Relaxed structures: Cu(111) on LaPO4(010) (monazite structure)

The metal film is strained to fit the substrate, and the learned potential PET-MAD placed it. DFT then relaxed the substrate's upper half and the film's two nearest planes, with the rest of the film rigid.

The substrate's slab alone (8 La, 32 O and 8 P atoms), relaxed in r2SCAN+rVV10:
48
Lattice="-3.8744 5.2095 0 -4.4025 -5.2095 0 0 0 33.0622" pbc="T T F"
O -5.61 -0.474 5.5
O -3.218 -1.29 6.146
P -4.724 -1.242 6.48
La -6.732 1.346 6.584
O -5.141 -2.728 6.654
O -0.38 -0.24 6.805
O -4.594 2.405 6.962
La -2.506 0.94 7.718
P -4.262 3.72 7.71
O -4.801 -0.417 7.815
O -2.875 3.44 8.296
O -1.446 -1.162 8.793
O -6.91 1.172 8.957
O -5.453 -3.491 9.569
La -5.795 -0.864 10.035
O -3.553 0.679 10.044
P -3.999 -3.548 10.058
O -3.657 -2.124 10.493
O -3.336 3.088 10.982
O -3.894 -4.588 11.201
La -1.649 -0.934 11.271
P -3.709 1.632 11.26
O -5.215 1.678 11.612
O -2.823 1.033 12.364
O -5.454 -1.033 12.478
O -3.063 -1.678 13.23
P -4.569 -1.632 13.581
La -6.63 0.933 13.57
O -4.384 4.588 13.639
O -4.941 -3.087 13.86
O -4.622 2.126 14.348
O -4.725 -0.678 14.797
La -2.484 0.865 14.805
P -4.28 3.548 14.781
O -2.825 3.492 15.27
O -1.367 -1.17 15.882
O -6.838 1.163 16.045
O -5.407 -3.439 16.545
O -3.479 0.421 17.022
P -4.018 -3.718 17.129
La -5.776 -0.939 17.121
O -3.686 -2.402 17.876
O -7.9 0.243 18.035
O -3.139 2.73 18.184
La -1.548 -1.345 18.255
P -3.557 1.243 18.356
O -5.063 1.291 18.691
O -2.673 0.475 19.337

The strained film alone (32 Cu atoms), relaxed in r2SCAN+rVV10:
32
Lattice="-3.8744 5.2095 0 -4.4025 -5.2095 0 0 0 33.0622" pbc="T T F"
Cu -3.329 -2.576 21.585
Cu -5.332 -1.274 21.585
Cu -1.193 -1.274 21.585
Cu -7.335 0.029 21.585
Cu -3.197 0.029 21.585
Cu -5.2 1.331 21.585
Cu -1.061 1.331 21.585
Cu -3.065 2.633 21.585
Cu -3.978 -3.828 23.637
Cu -5.982 -2.526 23.637
Cu -3.846 -1.223 23.637
Cu -5.85 0.079 23.637
Cu -1.711 0.079 23.637
Cu -3.714 1.382 23.637
Cu -5.718 2.684 23.637
Cu -3.582 3.986 23.637
Cu -4.502 -2.477 25.7
Cu -6.505 -1.175 25.7
Cu -2.367 -1.175 25.7
Cu -4.37 0.127 25.7
Cu -0.232 0.127 25.7
Cu -6.373 1.43 25.7
Cu -2.235 1.43 25.7
Cu -4.238 2.732 25.7
Cu -5.258 -3.78 27.756
Cu -3.123 -2.477 27.756
Cu -5.126 -1.175 27.756
Cu -7.129 0.127 27.756
Cu -2.99 0.127 27.756
Cu -4.994 1.43 27.756
Cu -2.858 2.732 27.756
Cu -4.862 4.035 27.756
